Relaxed structures from a DFT study of gaseous Ti(NEt2); name: (diethylamido)titanium

They can include metastable forms and fragments. An ion may have rearranged or come apart. Learned potentials proposed many of the starting structures.

The neutral form of Ti(NEt2) (4 C, 10 H, 1 N and 1 Ti atoms, quartet), relaxed in ωB97X-D3(BJ):
16
pbc="F F F"
Ti -1.127 1.746 0.625
C -1.534 -1.177 1.543
C -0.379 -1.157 0.548
N -0.12 0.186 0.066
C 0.975 0.23 -0.882
C 1.229 1.652 -1.37
H -2.473 -0.84 1.073
H -1.323 -0.518 2.406
H -1.707 -2.189 1.941
H 0.527 -1.578 1.033
H -0.614 -1.839 -0.296
H 1.905 -0.171 -0.428
H 0.76 -0.421 -1.756
H 1.525 2.314 -0.538
H 2.033 1.685 -2.121
H 0.324 2.076 -1.843

The cation of Ti(NEt2) (4 C, 10 H, 1 N and 1 Ti atoms, charge +1, triplet), relaxed in ωB97X-D3(BJ):
16
pbc="F F F"
Ti -0.885 1.387 0.507
C -1.496 -0.957 1.478
C -0.337 -1.35 0.555
N 0.066 -0.095 -0.03
C 1.113 0.144 -0.992
C 1.044 1.658 -1.224
H -2.334 -0.507 0.895
H -1.152 -0.249 2.269
H -1.949 -1.796 2.024
H 0.474 -1.825 1.135
H -0.678 -2.077 -0.203
H 2.11 -0.143 -0.611
H 0.947 -0.399 -1.939
H 1.246 2.215 -0.279
H 1.78 2.042 -1.944
H 0.052 1.952 -1.641

The anion of Ti(NEt2) (4 C, 10 H, 1 N and 1 Ti atoms, charge -1, triplet), relaxed in ωB97X-D3(BJ):
16
pbc="F F F"
Ti -1.943 1.8 1.526
C -0.141 0.501 -1.929
C -1.005 0.032 -0.749
N -0.674 0.625 0.529
C 0.643 0.303 1.033
C 0.875 -1.182 1.352
H -0.506 0.076 -2.881
H 0.913 0.196 -1.812
H -0.166 1.601 -2.002
H -0.982 -1.08 -0.719
H -2.058 0.293 -0.971
H 0.791 0.881 1.965
H 1.453 0.643 0.349
H 0.103 -1.542 2.052
H 0.828 -1.809 0.446
H 1.868 -1.338 1.812
